Relaxed structures from a DFT study of the etch step (*Si)(*SiH)2SiH + H2O(g) + H2O(g) → (*Si)(*SiH)2Si(OH) + H2(g) + H2O(g) (H2O replacing H, with a second H2O as the proton's relay) on Si(110), with one H on each top Si atom

They can include metastable forms, forms that only their symmetry keeps from distorting, and reference structures, such as a clean host or a free molecule. Many lattices were held, and may come from another functional. Learned potentials proposed many of the starting structures, and made any amorphous part.

A slab (28 H, 2 O and 60 Si atoms), relaxed in r2SCAN+rVV10 with the first 24 atoms held:
90
Lattice="11.531 0 0 0 10.8715 0 0 0 27.5" pbc="T T F"
H 0 0.874 6
H 3.844 0.874 6
H 7.687 0.874 6
H 1.922 3.203 6
H 5.766 3.203 6
H 9.609 3.203 6
H 0 6.309 6
H 3.844 6.309 6
H 7.687 6.309 6
H 1.922 8.639 6
H 5.766 8.639 6
H 9.609 8.639 6
Si 0 0 7.214
Si 3.844 0 7.214
Si 7.687 0 7.214
Si 1.922 4.077 7.214
Si 5.766 4.077 7.214
Si 9.609 4.077 7.214
Si 0 5.436 7.214
Si 3.844 5.436 7.214
Si 7.687 5.436 7.214
Si 1.922 9.513 7.214
Si 5.766 9.513 7.214
Si 9.609 9.513 7.214
Si -0.001 1.359 9.126
Si 3.844 1.359 9.126
Si 7.688 1.36 9.125
Si 1.922 2.716 9.127
Si 5.766 2.716 9.122
Si 9.61 2.718 9.127
Si 0 6.796 9.126
Si 3.844 6.798 9.125
Si 7.688 6.796 9.127
Si 1.921 8.154 9.126
Si 5.767 8.154 9.126
Si 9.609 8.153 9.126
Si 7.688 0 11.041
Si 11.528 0 11.044
Si 1.922 4.079 11.042
Si 5.766 4.081 11.032
Si 9.608 4.08 11.043
Si 0 5.436 11.043
Si 3.844 5.438 11.041
Si 7.687 5.438 11.044
Si 1.919 9.515 11.043
Si 5.768 9.511 11.047
Si 9.607 9.509 11.046
Si 3.844 10.868 11.043
Si 7.686 1.373 12.949
Si 3.846 1.367 12.953
Si 11.527 1.366 12.958
Si 1.92 2.72 12.959
Si 5.763 2.731 12.951
Si 9.608 2.73 12.966
Si 0 6.792 12.964
Si 3.844 6.796 12.961
Si 7.687 6.771 12.981
Si 5.773 8.145 12.963
Si 9.604 8.14 12.96
Si 1.921 8.152 12.958
Si 7.694 10.857 14.841
Si 1.92 4.087 14.868
Si 5.756 4.083 14.869
Si 9.605 4.08 14.89
Si 3.84 5.428 14.868
Si 7.681 5.417 14.912
Si 11.525 5.423 14.872
Si 1.919 9.522 14.865
Si 5.767 9.522 14.867
Si 9.615 9.516 14.862
Si 0 10.867 14.863
Si 3.843 10.862 14.855
H 5.701 3.157 16.034
H 3.842 0.861 16.077
H 7.721 0.868 16.054
H 11.528 0.859 16.083
H 1.926 3.211 16.08
H 9.638 3.187 16.085
H 0.005 6.299 16.083
H 3.837 6.301 16.081
H 7.679 6.333 16.086
H 1.924 8.657 16.084
H 5.77 8.666 16.093
H 9.605 8.659 16.086
H 6.529 1.081 17.533
H 5.147 1.594 17.905
O 7.304 4.108 17.943
H 6.865 3.259 18.134
O 6.055 1.558 18.226
H 7.673 4.391 18.784

A slab (28 H, 2 O and 60 Si atoms), relaxed in r2SCAN+rVV10 with the first 24 atoms held:
90
Lattice="11.531 0 0 0 10.8715 0 0 0 27.5" pbc="T T F"
H 0 0.874 6
H 3.844 0.874 6
H 7.687 0.874 6
H 1.922 3.203 6
H 5.766 3.203 6
H 9.609 3.203 6
H 0 6.309 6
H 3.844 6.309 6
H 7.687 6.309 6
H 1.922 8.639 6
H 5.766 8.639 6
H 9.609 8.639 6
Si 0 0 7.214
Si 3.844 0 7.214
Si 7.687 0 7.214
Si 1.922 4.077 7.214
Si 5.766 4.077 7.214
Si 9.609 4.077 7.214
Si 0 5.436 7.214
Si 3.844 5.436 7.214
Si 7.687 5.436 7.214
Si 1.922 9.513 7.214
Si 5.766 9.513 7.214
Si 9.609 9.513 7.214
Si 0.002 1.359 9.126
Si 3.843 1.359 9.127
Si 7.688 1.36 9.125
Si 1.922 2.718 9.126
Si 5.765 2.716 9.123
Si 9.611 2.716 9.126
Si 0 6.796 9.126
Si 3.842 6.796 9.126
Si 7.687 6.798 9.122
Si 1.921 8.154 9.127
Si 5.764 8.154 9.125
Si 9.61 8.154 9.126
Si 0.003 0 11.044
Si 3.843 0.001 11.046
Si 1.922 4.077 11.043
Si 5.767 4.083 11.035
Si 9.609 4.078 11.04
Si 0 5.436 11.043
Si 3.843 5.436 11.043
Si 7.69 5.438 11.036
Si 1.924 9.51 11.047
Si 5.763 9.513 11.044
Si 9.612 9.515 11.043
Si 7.686 10.869 11.04
Si -0.001 1.362 12.96
Si 3.845 1.362 12.964
Si 7.685 1.367 12.951
Si 1.922 2.72 12.961
Si 5.763 2.728 12.955
Si 9.61 2.722 12.96
Si 0 6.793 12.964
Si 3.85 6.783 12.968
Si 7.689 6.796 12.951
Si 1.925 8.144 12.962
Si 5.766 8.15 12.96
Si 9.61 8.156 12.959
Si 7.681 10.854 14.848
Si 1.923 4.082 14.873
Si 5.776 4.088 14.876
Si 9.605 4.092 14.866
Si 0.001 5.423 14.872
Si 3.847 5.422 14.89
Si 7.692 5.447 14.87
Si 1.918 9.517 14.866
Si 5.758 9.514 14.871
Si 9.61 9.521 14.873
Si 0 10.864 14.867
Si 3.838 10.86 14.869
H 0.005 0.861 16.083
H 3.835 0.855 16.087
H 7.68 0.861 16.07
H 1.908 3.202 16.08
H 9.601 3.214 16.077
H 0 6.297 16.084
H 3.84 6.303 16.095
H 7.706 6.328 16.072
H 5.772 8.646 16.087
H 1.912 8.65 16.083
H 9.593 8.653 16.088
O 5.736 3.121 16.25
H 6.373 2.394 16.273
H 5.92 4.406 17.711
H 3.846 2.905 18.162
O 6.071 5.254 18.157
H 3.445 2.985 18.785
H 5.365 5.312 18.806

A slab (28 H, 2 O and 60 Si atoms), relaxed in r2SCAN+rVV10 with the first 24 atoms held:
90
Lattice="11.531 0 0 0 10.8715 0 0 0 27.5" pbc="T T F"
H 0 0.874 6
H 3.844 0.874 6
H 7.687 0.874 6
H 1.922 3.203 6
H 5.766 3.203 6
H 9.609 3.203 6
H 0 6.309 6
H 3.844 6.309 6
H 7.687 6.309 6
H 1.922 8.639 6
H 5.766 8.639 6
H 9.609 8.639 6
Si 0 0 7.214
Si 3.844 0 7.214
Si 7.687 0 7.214
Si 1.922 4.077 7.214
Si 5.766 4.077 7.214
Si 9.609 4.077 7.214
Si 0 5.436 7.214
Si 3.844 5.436 7.214
Si 7.687 5.436 7.214
Si 1.922 9.513 7.214
Si 5.766 9.513 7.214
Si 9.609 9.513 7.214
Si 0 1.359 9.126
Si 3.845 1.359 9.126
Si 7.687 1.359 9.127
Si 1.922 2.716 9.125
Si 5.766 2.717 9.123
Si 9.609 2.717 9.126
Si 0 6.797 9.125
Si 3.844 6.797 9.126
Si 7.688 6.796 9.126
Si 1.922 8.154 9.126
Si 5.766 8.154 9.126
Si 9.609 8.154 9.126
Si 7.686 0.001 11.046
Si 1.922 4.08 11.038
Si 5.766 4.079 11.036
Si 9.607 4.078 11.042
Si 3.845 5.436 11.042
Si 7.687 5.437 11.042
Si 11.53 5.435 11.041
Si 1.924 9.512 11.045
Si 5.767 9.51 11.046
Si 9.607 9.513 11.044
Si 0 10.869 11.042
Si 3.846 10.87 11.044
Si 1.922 2.713 12.95
Si 3.853 1.367 12.957
Si 7.682 1.365 12.961
Si 11.527 1.364 12.955
Si 5.769 2.737 12.96
Si 9.606 2.722 12.962
Si 3.845 6.783 12.969
Si 7.688 6.782 12.969
Si 11.529 6.798 12.957
Si 1.925 8.147 12.961
Si 5.767 8.144 12.963
Si 9.604 8.151 12.96
Si 1.917 4.096 14.845
Si 5.775 4.08 14.89
Si 9.606 4.085 14.875
Si 3.851 5.419 14.888
Si 7.688 5.43 14.894
Si 11.524 5.431 14.865
Si 1.916 9.524 14.863
Si 5.768 9.514 14.869
Si 9.61 9.525 14.865
Si 3.845 10.855 14.855
Si 7.685 10.864 14.868
Si 11.528 10.868 14.86
H 5.781 3.127 16.036
H 0.002 0.865 16.078
H 3.839 0.852 16.078
H 7.682 0.858 16.087
H 1.88 3.204 16.055
H 9.622 3.211 16.086
H 0.009 6.299 16.081
H 3.815 6.303 16.089
H 7.708 6.325 16.085
H 5.762 8.645 16.086
H 1.911 8.662 16.083
H 9.621 8.659 16.082
H 3.105 3.191 17.538
H 4.234 2.241 17.902
O 5.859 4.988 17.919
H 5.126 4.374 18.108
O 3.805 3.055 18.19
H 5.771 5.69 18.57

A slab (28 H, 2 O and 60 Si atoms), relaxed in r2SCAN+rVV10 with the first 24 atoms held:
90
Lattice="11.531 0 0 0 10.8715 0 0 0 27.5" pbc="T T F"
H 0 0.874 6
H 3.844 0.874 6
H 7.687 0.874 6
H 1.922 3.203 6
H 5.766 3.203 6
H 9.609 3.203 6
H 0 6.309 6
H 3.844 6.309 6
H 7.687 6.309 6
H 1.922 8.639 6
H 5.766 8.639 6
H 9.609 8.639 6
Si 0 0 7.214
Si 3.844 0 7.214
Si 7.687 0 7.214
Si 1.922 4.077 7.214
Si 5.766 4.077 7.214
Si 9.609 4.077 7.214
Si 0 5.436 7.214
Si 3.844 5.436 7.214
Si 7.687 5.436 7.214
Si 1.922 9.513 7.214
Si 5.766 9.513 7.214
Si 9.609 9.513 7.214
Si 0.001 1.359 9.126
Si 3.843 1.36 9.124
Si 7.687 1.359 9.126
Si 1.922 2.718 9.127
Si 5.765 2.717 9.122
Si 9.609 2.716 9.127
Si 0 6.796 9.125
Si 3.843 6.796 9.127
Si 7.687 6.798 9.125
Si 1.922 8.153 9.126
Si 5.764 8.154 9.126
Si 9.61 8.154 9.126
Si 0.003 -0.001 11.044
Si 3.843 -0.001 11.04
Si 1.922 4.08 11.043
Si 5.765 4.08 11.034
Si 9.608 4.08 11.041
Si 0 5.436 11.042
Si 3.844 5.438 11.046
Si 7.686 5.438 11.041
Si 1.923 9.509 11.046
Si 5.763 9.511 11.047
Si 9.611 9.514 11.043
Si 7.686 10.869 11.043
Si 3.845 1.372 12.948
Si 0.003 1.365 12.957
Si 7.685 1.367 12.953
Si 1.922 2.729 12.965
Si 5.767 2.731 12.953
Si 9.611 2.72 12.958
Si -0.001 6.791 12.963
Si 3.844 6.77 12.984
Si 7.686 6.796 12.962
Si 1.927 8.139 12.959
Si 5.757 8.146 12.966
Si 9.609 8.152 12.957
Si 3.833 10.857 14.84
Si 1.925 4.079 14.89
Si 5.775 4.082 14.871
Si 9.611 4.087 14.867
Si 0.005 5.423 14.871
Si 3.849 5.415 14.916
Si 7.69 5.428 14.868
Si 1.913 9.516 14.86
Si 5.763 9.523 14.871
Si 9.61 9.521 14.865
Si 7.687 10.863 14.856
Si 11.529 10.867 14.862
H 5.833 3.158 16.039
H 0.001 0.86 16.082
H 3.798 0.869 16.052
H 7.695 0.864 16.075
H 1.891 3.186 16.085
H 9.606 3.212 16.08
H 3.852 6.329 16.092
H 7.692 6.3 16.082
H 11.526 6.299 16.082
H 1.923 8.66 16.085
H 5.758 8.667 16.096
H 9.606 8.657 16.084
H 5.018 1.071 17.475
H 6.383 1.578 17.918
O 4.238 4.099 17.953
H 4.654 3.234 18.12
O 5.464 1.527 18.202
H 3.771 4.307 18.766

A slab (28 H, 2 O and 60 Si atoms), relaxed in r2SCAN+rVV10 with the first 24 atoms held:
90
Lattice="11.531 0 0 0 10.8715 0 0 0 27.5" pbc="T T F"
H 0 0.874 6
H 3.844 0.874 6
H 7.687 0.874 6
H 1.922 3.203 6
H 5.766 3.203 6
H 9.609 3.203 6
H 0 6.309 6
H 3.844 6.309 6
H 7.687 6.309 6
H 1.922 8.639 6
H 5.766 8.639 6
H 9.609 8.639 6
Si 0 0 7.214
Si 3.844 0 7.214
Si 7.687 0 7.214
Si 1.922 4.077 7.214
Si 5.766 4.077 7.214
Si 9.609 4.077 7.214
Si 0 5.436 7.214
Si 3.844 5.436 7.214
Si 7.687 5.436 7.214
Si 1.922 9.513 7.214
Si 5.766 9.513 7.214
Si 9.609 9.513 7.214
Si 0 1.361 9.126
Si 3.844 1.362 9.122
Si 7.688 1.36 9.126
Si 1.922 2.719 9.127
Si 5.766 2.718 9.124
Si 9.609 2.718 9.127
Si -0.001 6.795 9.125
Si 3.844 6.796 9.127
Si 7.687 6.796 9.126
Si 1.921 8.152 9.126
Si 5.766 8.153 9.127
Si 9.609 8.153 9.126
Si 0 -0.001 11.042
Si 1.922 4.081 11.043
Si 5.766 4.078 11.041
Si 9.607 4.079 11.044
Si 3.846 5.438 11.047
Si 7.686 5.44 11.046
Si 11.529 5.436 11.043
Si 1.922 9.512 11.042
Si 5.765 9.512 11.045
Si 9.609 9.514 11.042
Si 3.844 10.869 11.031
Si 7.686 10.87 11.041
Si 3.842 1.347 12.95
Si 5.765 2.705 12.949
Si 7.688 1.349 12.964
Si 11.529 1.359 12.96
Si 1.924 2.71 12.953
Si 9.606 2.714 12.958
Si 3.851 6.803 12.964
Si 7.681 6.809 12.96
Si 11.53 6.798 12.958
Si 1.922 8.153 12.961
Si 5.764 8.179 12.984
Si 9.609 8.158 12.962
Si 5.773 4.091 14.842
Si 7.686 0 14.889
Si 1.92 4.086 14.855
Si 9.608 4.083 14.864
Si 3.844 5.426 14.869
Si 7.693 5.434 14.861
Si 11.528 5.427 14.864
Si 1.92 9.521 14.867
Si 5.761 9.535 14.915
Si 9.604 9.526 14.871
Si 3.836 10.868 14.868
Si 11.53 10.86 14.867
H 3.778 0.922 16.033
H 0.004 0.863 16.08
H 7.721 0.895 16.081
H 1.913 3.215 16.076
H 5.804 3.209 16.055
H 9.605 3.22 16.084
H 0.003 6.293 16.082
H 3.847 6.281 16.095
H 7.68 6.29 16.086
H 5.757 8.622 16.092
H 9.613 8.649 16.082
H 1.92 8.651 16.082
H 4.582 3.036 17.519
O 5.44 0.036 17.904
H 3.204 2.493 17.862
H 4.97 0.867 18.101
O 4.105 2.545 18.201
H 5.814 10.629 18.744

A slab (28 H, 2 O and 60 Si atoms), relaxed in r2SCAN+rVV10 with the first 24 atoms held:
90
Lattice="11.531 0 0 0 10.8715 0 0 0 27.5" pbc="T T F"
H 0 0.874 6
H 3.844 0.874 6
H 7.687 0.874 6
H 1.922 3.203 6
H 5.766 3.203 6
H 9.609 3.203 6
H 0 6.309 6
H 3.844 6.309 6
H 7.687 6.309 6
H 1.922 8.639 6
H 5.766 8.639 6
H 9.609 8.639 6
Si 0 0 7.214
Si 3.844 0 7.214
Si 7.687 0 7.214
Si 1.922 4.077 7.214
Si 5.766 4.077 7.214
Si 9.609 4.077 7.214
Si 0 5.436 7.214
Si 3.844 5.436 7.214
Si 7.687 5.436 7.214
Si 1.922 9.513 7.214
Si 5.766 9.513 7.214
Si 9.609 9.513 7.214
Si 0 1.359 9.126
Si 3.845 1.359 9.126
Si 7.688 1.36 9.125
Si 1.922 2.716 9.127
Si 5.766 2.716 9.122
Si 9.61 2.718 9.126
Si 0 6.796 9.126
Si 3.843 6.798 9.125
Si 7.688 6.796 9.127
Si 1.921 8.154 9.126
Si 5.766 8.154 9.126
Si 9.609 8.153 9.126
Si 7.689 -0.001 11.041
Si 11.528 -0.001 11.044
Si 1.922 4.08 11.041
Si 5.766 4.082 11.032
Si 9.609 4.08 11.042
Si 0 5.437 11.043
Si 3.844 5.438 11.04
Si 7.687 5.438 11.046
Si 1.92 9.514 11.043
Si 5.769 9.51 11.047
Si 9.608 9.509 11.046
Si 3.845 10.868 11.043
Si 7.686 1.373 12.95
Si 3.846 1.369 12.953
Si 11.528 1.366 12.956
Si 1.92 2.721 12.959
Si 5.764 2.731 12.95
Si 9.609 2.73 12.964
Si 0 6.793 12.964
Si 3.844 6.796 12.961
Si 7.688 6.77 12.984
Si 5.774 8.145 12.965
Si 9.604 8.142 12.96
Si 1.922 8.152 12.958
Si 7.696 10.861 14.844
Si 1.918 4.089 14.867
Si 5.756 4.081 14.868
Si 9.608 4.076 14.891
Si 3.839 5.428 14.868
Si 7.683 5.412 14.915
Si 11.523 5.425 14.873
Si 1.921 9.524 14.865
Si 5.769 9.524 14.868
Si 9.617 9.52 14.86
Si 0.002 10.869 14.863
Si 3.845 10.864 14.855
H 5.7 3.154 16.033
H 0.002 0.863 16.082
H 3.84 0.865 16.075
H 7.723 0.869 16.06
H 1.922 3.213 16.08
H 9.643 3.181 16.084
H 3.839 6.3 16.082
H 7.68 6.326 16.092
H 11.529 6.299 16.086
H 1.927 8.66 16.084
H 5.772 8.668 16.094
H 9.609 8.666 16.085
H 6.543 1.011 17.622
H 5.139 1.56 17.811
O 7.354 4.041 17.923
H 6.872 3.218 18.121
O 6.009 1.542 18.226
H 7.685 4.347 18.772

A slab (24 H, 1 O and 60 Si atoms), relaxed in r2SCAN+rVV10 with the first 24 atoms held:
85
Lattice="11.531 0 0 0 10.8715 0 0 0 27.5" pbc="T T F"
H 0 0.874 6
H 3.844 0.874 6
H 7.687 0.874 6
H 1.922 3.203 6
H 5.766 3.203 6
H 9.609 3.203 6
H 0 6.309 6
H 3.844 6.309 6
H 7.687 6.309 6
H 1.922 8.639 6
H 5.766 8.639 6
H 9.609 8.639 6
Si 0 0 7.214
Si 3.844 0 7.214
Si 7.687 0 7.214
Si 1.922 4.077 7.214
Si 5.766 4.077 7.214
Si 9.609 4.077 7.214
Si 0 5.436 7.214
Si 3.844 5.436 7.214
Si 7.687 5.436 7.214
Si 1.922 9.513 7.214
Si 5.766 9.513 7.214
Si 9.609 9.513 7.214
Si 0 1.36 9.125
Si 3.843 1.359 9.127
Si 7.688 1.359 9.127
Si 1.922 2.718 9.126
Si 5.766 2.716 9.125
Si 9.609 2.717 9.126
Si 0.001 6.795 9.125
Si 3.844 6.797 9.125
Si 7.687 6.797 9.124
Si 1.921 8.153 9.125
Si 5.766 8.154 9.126
Si 9.61 8.153 9.125
Si 0.001 0.001 11.043
Si 3.843 0 11.045
Si 7.689 0 11.045
Si 1.922 4.076 11.044
Si 5.764 4.081 11.04
Si 9.609 4.077 11.043
Si 0 5.433 11.041
Si 3.843 5.436 11.041
Si 7.687 5.435 11.04
Si 1.921 9.514 11.041
Si 5.766 9.516 11.042
Si 9.611 9.513 11.04
Si 0 1.359 12.963
Si 3.843 1.357 12.966
Si 7.688 1.358 12.965
Si 1.923 2.717 12.962
Si 5.765 2.715 12.955
Si 9.609 2.717 12.961
Si 0 6.791 12.958
Si 3.846 6.8 12.955
Si 7.684 6.801 12.952
Si 1.92 8.151 12.956
Si 5.765 8.161 12.963
Si 9.612 8.15 12.955
Si 1.925 4.088 14.869
Si 5.767 4.072 14.867
Si 9.607 4.088 14.867
Si 0 5.425 14.868
Si 3.848 5.429 14.861
Si 7.685 5.43 14.857
Si 1.922 9.515 14.864
Si 5.765 9.527 14.874
Si 9.608 9.514 14.862
Si -0.001 10.855 14.866
Si 3.838 10.861 14.877
Si 7.692 10.861 14.874
H 3.819 0.855 16.092
H 7.713 0.851 16.092
H 11.529 0.852 16.083
H 1.926 3.218 16.085
H 9.603 3.218 16.083
H 3.847 6.3 16.079
H 7.683 6.298 16.077
H 11.53 6.299 16.081
H 1.916 8.64 16.077
H 5.767 8.647 16.083
H 9.613 8.641 16.075
O 5.768 3.01 16.153
H 5.9 3.384 17.029
